Relaxed structures: Pm-3m TiRu(100) on Fm-3m LuS(100)

8 cells of TiRu(100) on 5 of LuS(100), with [01-1] along [01-3]; the film is strained by −2.6% and −2.6% in the plane and +1.1% along its normal. The learned potential PET-MAD placed the film on the substrate, for up to three pairs of terminations. DFT then relaxed up to 6 Å on each side of the interface, with the rest of the substrate held and the rest of the film rigid, and the same atoms of each slab alone.

The interface (25 Lu, 32 Ru, 25 S and 32 Ti atoms), relaxed in r2SCAN+rVV10:
114
Lattice="3.7756 7.5511 0 -7.5511 3.7756 0 0 0 38.4" pbc="T T F"
S -1.885 1.886 7.289
S -5.661 5.662 7.289
S -1.885 5.662 7.289
S 1.89 5.662 7.289
S -1.885 9.438 7.289
Lu -3.773 3.772 7.61
Lu 0.002 3.772 7.61
Lu -3.773 7.548 7.61
Lu 0.002 7.548 7.61
Lu -3.773 11.324 7.61
Lu -1.887 1.887 10.112
Lu -5.663 5.663 10.112
Lu -1.887 5.663 10.112
Lu 1.888 5.663 10.112
Lu -1.887 9.439 10.112
S 0 0.001 10.173
S -3.776 3.776 10.173
S 0 3.776 10.173
S -3.776 7.552 10.173
S 0 7.552 10.173
Lu 0 0 12.808
S -1.888 1.888 12.808
Lu -3.776 3.776 12.808
Lu 0 3.776 12.808
S -5.663 5.663 12.808
S -1.888 5.663 12.808
S 1.888 5.663 12.808
Lu -3.776 7.551 12.808
Lu 0 7.551 12.808
S -1.888 9.439 12.808
S 0.007 0.029 15.465
S -3.759 3.81 15.471
S 0.027 3.806 15.462
Lu -1.852 5.699 15.494
S -3.761 7.56 15.526
S 0.038 7.592 15.521
Lu -1.883 9.458 15.458
Lu -1.854 1.939 15.557
Lu -5.658 5.686 15.606
Lu 1.916 5.682 15.594
S -1.928 9.534 17.996
Lu -0.069 0.033 18.142
Lu 0.185 3.841 18.132
S -1.722 5.675 18.064
S -1.847 2.062 18.207
Lu -3.763 3.833 18.171
S -5.633 5.609 18.339
S 1.943 5.727 18.309
Lu -3.618 7.481 18.335
Lu -0.004 7.763 18.339
Ru -2.128 9.205 20.327
Ru -2.985 2.456 20.389
Ru -4.137 5.46 20.406
Ru -1.292 6.256 20.356
Ru 1.689 7.197 20.409
Ru -5.094 8.295 20.424
Ru -6.78 4.552 20.5
Ru -0.346 3.472 20.613
Ti -3.107 7.314 21.737
Ti -0.275 8.196 21.723
Ti -4.956 3.488 21.775
Ti -2.2 4.458 21.826
Ti 0.641 5.405 21.841
Ti -4.005 10.12 21.791
Ti -1.206 1.572 21.865
Ti -5.93 6.385 21.884
Ru -3.105 2.558 23.431
Ru -4.038 5.403 23.44
Ru -1.221 6.348 23.419
Ru 1.62 7.282 23.44
Ru -4.977 8.239 23.443
Ru -2.145 9.171 23.404
Ru -0.271 3.516 23.5
Ru -6.865 4.443 23.464
Ti -4.979 3.508 24.94
Ti -3.094 7.293 24.935
Ti -0.267 8.229 24.932
Ti -4.035 10.119 24.944
Ti -1.21 1.622 24.961
Ti -2.158 4.459 24.951
Ti 0.678 5.405 24.954
Ti -5.924 6.345 24.966
Ru -3.095 2.569 26.518
Ru -0.264 3.513 26.518
Ru -6.871 4.457 26.518
Ru -4.039 5.401 26.518
Ru -1.208 6.345 26.518
Ru 1.624 7.288 26.518
Ru -4.983 8.232 26.518
Ru -2.152 9.176 26.518
Ti -1.208 1.627 28.055
Ti -4.983 3.515 28.055
Ti -2.152 4.459 28.055
Ti 0.68 5.403 28.055
Ti -5.927 6.347 28.055
Ti -3.095 7.291 28.055
Ti -0.264 8.235 28.055
Ti -4.039 10.122 28.055
Ru -3.097 2.567 29.637
Ru -0.265 3.511 29.637
Ru -6.872 4.455 29.637
Ru -4.041 5.399 29.637
Ru -1.209 6.343 29.637
Ru 1.623 7.287 29.637
Ru -4.985 8.23 29.637
Ru -2.153 9.174 29.637
Ti -1.21 1.628 31.12
Ti -4.986 3.515 31.12
Ti -2.154 4.459 31.12
Ti 0.678 5.403 31.12
Ti -5.929 6.347 31.12
Ti -3.098 7.291 31.12
Ti -0.266 8.235 31.12
Ti -4.042 10.123 31.12

The strained slab of Pm-3m TiRu(100) alone (32 Ru and 32 Ti atoms), relaxed in r2SCAN+rVV10:
64
Lattice="3.7756 7.5511 0 -7.5511 3.7756 0 0 0 24" pbc="T T F"
Ru -3.051 2.619 6.668
Ru -0.22 3.563 6.668
Ru -6.827 4.507 6.668
Ru -3.995 5.451 6.668
Ru -1.164 6.394 6.668
Ru 1.668 7.338 6.668
Ru -4.939 8.282 6.668
Ru -2.108 9.226 6.668
Ti -1.164 1.675 7.95
Ti -4.939 3.563 7.95
Ti -2.108 4.507 7.95
Ti 0.724 5.451 7.95
Ti -5.883 6.395 7.95
Ti -3.052 7.338 7.95
Ti -0.22 8.282 7.95
Ti -3.995 10.17 7.95
Ru -3.052 2.619 9.627
Ru -0.22 3.563 9.627
Ru -6.827 4.507 9.627
Ru -3.995 5.451 9.627
Ru -1.164 6.395 9.627
Ru 1.668 7.338 9.627
Ru -4.939 8.282 9.627
Ru -2.108 9.226 9.627
Ti -1.164 1.675 11.099
Ti -4.939 3.563 11.099
Ti -2.108 4.507 11.099
Ti 0.724 5.451 11.099
Ti -5.883 6.395 11.099
Ti -3.052 7.339 11.099
Ti -0.22 8.283 11.099
Ti -3.995 10.171 11.099
Ru -3.051 2.619 12.687
Ru -0.22 3.563 12.687
Ru -6.827 4.507 12.687
Ru -3.995 5.451 12.687
Ru -1.164 6.395 12.687
Ru 1.668 7.339 12.687
Ru -4.939 8.283 12.687
Ru -2.107 9.226 12.687
Ti -1.164 1.678 14.224
Ti -4.939 3.565 14.224
Ti -2.108 4.509 14.224
Ti 0.724 5.453 14.224
Ti -5.883 6.397 14.224
Ti -3.051 7.341 14.224
Ti -0.22 8.285 14.224
Ti -3.995 10.173 14.224
Ru -3.053 2.617 15.806
Ru -0.221 3.561 15.806
Ru -6.828 4.505 15.806
Ru -3.997 5.449 15.806
Ru -1.165 6.393 15.806
Ru 1.667 7.337 15.806
Ru -4.941 8.281 15.806
Ru -2.109 9.225 15.806
Ti -1.166 1.678 17.29
Ti -4.942 3.566 17.29
Ti -2.11 4.51 17.29
Ti 0.722 5.453 17.29
Ti -5.886 6.397 17.29
Ti -3.054 7.341 17.29
Ti -0.222 8.285 17.29
Ti -3.998 10.173 17.29

The interface (25 Lu, 32 Ru, 25 S and 32 Ti atoms), relaxed in r2SCAN+rVV10:
114
Lattice="3.7756 7.5511 0 -7.5511 3.7756 0 0 0 38.4" pbc="T T F"
S -1.885 1.886 7.197
S -5.661 5.662 7.197
S -1.885 5.662 7.197
S 1.89 5.662 7.197
S -1.885 9.438 7.197
Lu -3.773 3.772 7.518
Lu 0.002 3.772 7.518
Lu -3.773 7.548 7.518
Lu 0.002 7.548 7.518
Lu -3.773 11.324 7.518
Lu -1.887 1.887 10.02
Lu -5.663 5.663 10.02
Lu -1.887 5.663 10.02
Lu 1.888 5.663 10.02
Lu -1.887 9.439 10.02
S 0 0.001 10.081
S -3.776 3.776 10.081
S 0 3.776 10.081
S -3.776 7.552 10.081
S 0 7.552 10.081
Lu 0 0 12.716
S -1.888 1.888 12.716
Lu -3.776 3.776 12.716
Lu 0 3.776 12.716
S -5.663 5.663 12.716
S -1.888 5.663 12.716
S 1.888 5.663 12.716
Lu -3.776 7.551 12.716
Lu 0 7.551 12.716
S -1.888 9.439 12.716
S -3.78 3.787 15.33
S 0.009 3.778 15.33
S -0.013 7.549 15.33
S -3.775 11.316 15.329
Lu -1.89 1.888 15.414
S -3.777 7.551 15.387
Lu -5.664 5.658 15.501
Lu -1.884 5.665 15.501
Lu 1.88 5.663 15.501
Lu -1.891 9.445 15.501
Lu -0.027 0.07 17.922
Lu -3.757 3.706 17.922
Lu -0.073 3.754 17.922
Lu 0.067 7.574 17.923
S -1.891 1.889 18.02
Lu -3.78 7.551 17.993
S -5.689 5.64 18.254
S -1.869 5.643 18.254
S 1.862 5.685 18.253
S -1.871 9.462 18.253
Ti -5.67 3.777 20.45
Ti -1.894 1.89 20.48
Ti -0.007 5.664 20.452
Ti 1.042 2.731 20.618
Ti -2.736 4.825 20.617
Ti 2.724 6.506 20.618
Ti -1.054 8.599 20.617
Ti -3.782 7.553 20.969
Ru -0.012 0.933 22.072
Ru -3.777 2.846 22.072
Ru -0.938 3.772 22.072
Ru 0.925 7.558 22.072
Ru 1.851 4.708 22.194
Ru -4.713 5.635 22.194
Ru -1.864 6.623 22.194
Ru -2.852 9.471 22.193
Ti -1.895 1.889 23.651
Ti 0.92 2.827 23.711
Ti -5.67 3.777 23.684
Ti -2.832 4.704 23.711
Ti -0.007 5.665 23.684
Ti 2.819 6.626 23.711
Ti -0.933 8.503 23.711
Ti -3.782 7.553 23.806
Ru -0.012 0.946 25.23
Ru -3.777 2.833 25.23
Ru -0.951 3.772 25.23
Ru 0.937 7.558 25.23
Ru 1.872 4.727 25.258
Ru -4.732 5.655 25.258
Ru -1.885 6.603 25.258
Ru -2.833 9.45 25.258
Ti -1.895 1.89 26.83
Ti 0.937 2.833 26.83
Ti -5.67 3.777 26.83
Ti -2.839 4.721 26.83
Ti -0.007 5.665 26.83
Ti 2.825 6.609 26.83
Ti -3.783 7.553 26.83
Ti -0.951 8.497 26.83
Ru -0.006 0.945 28.314
Ru -3.782 2.833 28.314
Ru -0.95 3.777 28.314
Ru 1.882 4.721 28.314
Ru -4.726 5.664 28.314
Ru -1.894 6.608 28.314
Ru 0.938 7.552 28.314
Ru -2.838 9.44 28.314
Ti -1.895 1.887 29.96
Ti 0.936 2.831 29.96
Ti -5.671 3.775 29.96
Ti -2.839 4.719 29.96
Ti -0.008 5.663 29.96
Ti 2.824 6.607 29.96
Ti -3.783 7.551 29.96
Ti -0.951 8.495 29.96
Ru -0.006 0.944 31.241
Ru -3.782 2.832 31.241
Ru -0.95 3.776 31.241
Ru 1.882 4.72 31.241
Ru -4.726 5.664 31.241
Ru -1.894 6.608 31.241
Ru 0.938 7.551 31.241
Ru -2.838 9.439 31.241

The strained slab of Pm-3m TiRu(100) alone (32 Ru and 32 Ti atoms), relaxed in r2SCAN+rVV10:
64
Lattice="3.7756 7.5511 0 -7.5511 3.7756 0 0 0 24" pbc="T T F"
Ti -1.896 1.893 6.706
Ti 0.936 2.837 6.705
Ti -5.675 3.78 6.706
Ti -2.842 4.724 6.706
Ti -0.01 5.668 6.705
Ti 2.82 6.61 6.705
Ti -3.784 7.557 6.705
Ti -0.952 8.499 6.706
Ru -0.01 0.943 8.146
Ru -3.786 2.83 8.145
Ru -0.954 3.774 8.146
Ru 1.878 4.718 8.146
Ru -4.73 5.662 8.146
Ru -1.898 6.606 8.146
Ru 0.933 7.55 8.146
Ru -2.842 9.438 8.146
Ti -1.898 1.889 9.763
Ti 0.934 2.833 9.762
Ti -5.673 3.776 9.763
Ti -2.842 4.72 9.763
Ti -0.01 5.664 9.763
Ti 2.822 6.608 9.762
Ti -3.785 7.552 9.762
Ti -0.954 8.496 9.763
Ru -0.01 0.945 11.285
Ru -3.786 2.833 11.285
Ru -0.954 3.776 11.285
Ru 1.878 4.72 11.285
Ru -4.729 5.664 11.285
Ru -1.898 6.608 11.285
Ru 0.934 7.552 11.285
Ru -2.842 9.44 11.285
Ti -1.898 1.889 12.875
Ti 0.934 2.833 12.875
Ti -5.674 3.776 12.875
Ti -2.842 4.72 12.875
Ti -0.01 5.664 12.875
Ti 2.822 6.608 12.875
Ti -3.786 7.552 12.875
Ti -0.954 8.496 12.875
Ru -0.009 0.944 14.36
Ru -3.785 2.832 14.36
Ru -0.953 3.776 14.36
Ru 1.879 4.72 14.36
Ru -4.729 5.663 14.36
Ru -1.897 6.607 14.36
Ru 0.935 7.551 14.36
Ru -2.841 9.439 14.36
Ti -1.899 1.887 16.006
Ti 0.933 2.83 16.006
Ti -5.674 3.774 16.006
Ti -2.842 4.718 16.006
Ti -0.011 5.662 16.006
Ti 2.821 6.606 16.006
Ti -3.786 7.55 16.006
Ti -0.955 8.494 16.006
Ru -0.01 0.943 17.287
Ru -3.785 2.831 17.287
Ru -0.953 3.775 17.287
Ru 1.878 4.719 17.287
Ru -4.729 5.663 17.287
Ru -1.897 6.607 17.287
Ru 0.934 7.55 17.287
Ru -2.841 9.438 17.287
